Relaxed structures: R-3m RbTmS2(0001) on Fm-3m CaF2(111)

2 cells of RbTmS2(0001) on 2 of CaF2(111), with [11-20] along [10-1]; the film is strained by −3.6% and −3.6% in the plane and +2.2% along its normal. The learned potential PET-MAD placed the film on the substrate, for up to three pairs of terminations. DFT then relaxed up to 6 Å on each side of the interface, with the rest of the substrate held and the rest of the film rigid, and the same atoms of each slab alone.

The interface (12 Ca, 24 F, 6 Rb, 12 S and 6 Tm atoms), relaxed in r2SCAN+rVV10:
60
Lattice="3.8374 0 0 0 6.6465 0 0 0 56" pbc="T T F"
F 0.004 0.002 6.672
F 1.923 3.325 6.672
Ca 1.921 1.106 7.481
Ca 0.002 4.429 7.481
F 0.004 2.216 8.271
F 1.923 5.539 8.271
F 1.919 1.107 9.814
F 0 4.431 9.814
Ca 3.834 2.215 10.598
Ca 1.915 5.538 10.598
F 1.919 3.322 11.386
F 0 6.645 11.386
F 0 2.216 12.957
F 1.919 5.539 12.957
Ca 0 0 13.741
Ca 1.919 3.323 13.741
F 1.919 1.108 14.524
F 0 4.431 14.524
F 0 0 16.091
F 1.919 3.323 16.091
Ca 1.919 1.108 16.874
Ca 0 4.431 16.874
F 0 2.216 17.657
F 1.919 5.539 17.657
F 1.918 1.108 19.23
F 3.837 4.426 19.228
Ca 3.837 2.206 20.011
Ca 1.918 5.543 20.016
F 1.918 3.33 20.798
F 3.837 6.631 20.81
F 3.836 2.178 22.337
F 1.918 5.566 22.37
Ca 1.917 3.328 23.104
Ca 3.837 6.628 23.184
F 3.836 4.376 23.888
F 1.917 1.159 23.988
Rb 3.813 2.264 26.475
S 1.893 1.135 28.536
S 3.811 4.493 28.52
Tm 3.812 0.027 30.043
Tm 1.893 3.384 30.036
S 3.811 2.257 31.543
S 1.893 5.586 31.555
Rb 1.892 1.151 33.925
Rb 3.811 4.474 33.925
S 3.81 0.042 36.296
S 1.892 3.365 36.296
Tm 3.811 2.259 37.813
Tm 1.892 5.582 37.813
S 1.892 1.152 39.33
S 3.811 4.475 39.33
Rb 3.811 0.043 41.698
Rb 1.892 3.366 41.698
S 3.809 2.264 44.047
S 1.89 5.576 44.038
Tm 1.889 1.135 45.608
Tm 3.808 4.485 45.61
S 3.811 0.031 47.159
S 1.891 3.381 47.16
Rb 3.811 2.247 49.262

The strained slab of R-3m RbTmS2(0001) alone (6 Rb, 12 S and 6 Tm atoms), relaxed in r2SCAN+rVV10:
24
Lattice="3.8374 0 0 0 6.6465 0 0 0 36" pbc="T T F"
Rb 3.808 2.246 6.667
S 1.89 1.121 8.724
S 3.808 4.475 8.713
Tm 3.808 0.011 10.231
Tm 1.889 3.369 10.226
S 3.808 2.241 11.732
S 1.89 5.572 11.743
Rb 1.89 1.137 14.116
Rb 3.809 4.46 14.116
S 3.808 0.028 16.488
S 1.889 3.351 16.488
Tm 3.809 2.245 18.004
Tm 1.89 5.568 18.004
S 1.89 1.137 19.521
S 3.808 4.461 19.521
Rb 3.809 0.029 21.89
Rb 1.89 3.352 21.89
S 3.807 2.249 24.238
S 1.888 5.562 24.23
Tm 1.887 1.12 25.8
Tm 3.806 4.471 25.802
S 3.809 0.016 27.351
S 1.888 3.367 27.351
Rb 3.809 2.233 29.453
